Relaxed structures: Ni3Au5

In Ni3Au5, one Ni atom in 12 (next to 8 Au and 4 Ni) was replaced by Pd or Ag. All runs used one cell of 32 atoms, in which the atoms and the lattice relaxed.

Pd substituting for Ni (next to 8 Au and 4 Ni) in Ni3Au5 (Cmmm), 1 in 12, spin-polarized, relaxed in r2SCAN:
{"group": "Fmmm", "cell": {"a": 7.987, "b": 15.048, "c": 16.175}, "sites": [["Au", "8h", 0, 0.2473, 0], ["Au", "8i", 0, 0, 0.251], ["Au", "16k", 0.25, 0.1349, 0.25], ["Au", "16m", 0, 0.1261, 0.127], ["Au", "16m", 0, 0.1274, 0.3741], ["Au", "16o", 0.2435, 0.1179, 0.5], ["Ni", "4b", 0, 0, 0.5], ["Ni", "8c", 0, 0.25, 0.25], ["Ni", "16j", 0.25, 0.25, 0.1246], ["Ni", "16n", 0.2471, 0, 0.3753], ["Pd", "4a", 0, 0, 0]]}

Pd substituting for Ni (next to 8 Au and 4 Ni) in Ni3Au5 (Cmmm), 1 in 12, spin-polarized, relaxed in PBEsol:
{"group": "Fmmm", "cell": {"a": 7.866, "b": 15.036, "c": 15.9}, "sites": [["Au", "8h", 0, 0.249, 0], ["Au", "8i", 0, 0, 0.2491], ["Au", "16k", 0.25, 0.135, 0.25], ["Au", "16m", 0, 0.1251, 0.3742], ["Au", "16m", 0, 0.1273, 0.1265], ["Au", "16o", 0.245, 0.1183, 0.5], ["Ni", "4b", 0, 0, 0.5], ["Ni", "8c", 0, 0.25, 0.25], ["Ni", "16j", 0.25, 0.25, 0.1244], ["Ni", "16n", 0.2479, 0, 0.3741], ["Pd", "4a", 0, 0, 0]]}

Ag substituting for Ni (next to 8 Au and 4 Ni) in Ni3Au5 (Cmmm), 1 in 12, spin-polarized, relaxed in r2SCAN:
{"group": "Fmmm", "cell": {"a": 8.048, "b": 14.918, "c": 16.239}, "sites": [["Ag", "4a", 0, 0, 0], ["Au", "8h", 0, 0.2463, 0], ["Au", "8i", 0, 0, 0.25], ["Au", "16k", 0.25, 0.1354, 0.25], ["Au", "16m", 0, 0.127, 0.1277], ["Au", "16m", 0, 0.1277, 0.3738], ["Au", "16o", 0.2414, 0.1177, 0.5], ["Ni", "4b", 0, 0, 0.5], ["Ni", "8c", 0, 0.25, 0.25], ["Ni", "16j", 0.25, 0.25, 0.1239], ["Ni", "16n", 0.2441, 0, 0.3733]]}

Ag substituting for Ni (next to 8 Au and 4 Ni) in Ni3Au5 (Cmmm), 1 in 12, spin-polarized, relaxed in PBEsol:
{"group": "Fmmm", "cell": {"a": 7.912, "b": 14.962, "c": 15.949}, "sites": [["Ag", "4a", 0, 0, 0], ["Au", "8h", 0, 0.2482, 0], ["Au", "8i", 0, 0, 0.2485], ["Au", "16k", 0.25, 0.1355, 0.25], ["Au", "16m", 0, 0.1255, 0.3739], ["Au", "16m", 0, 0.128, 0.1272], ["Au", "16o", 0.2433, 0.1181, 0.5], ["Ni", "4b", 0, 0, 0.5], ["Ni", "8c", 0, 0.25, 0.25], ["Ni", "16j", 0.25, 0.25, 0.1237], ["Ni", "16n", 0.2455, 0, 0.3725]]}
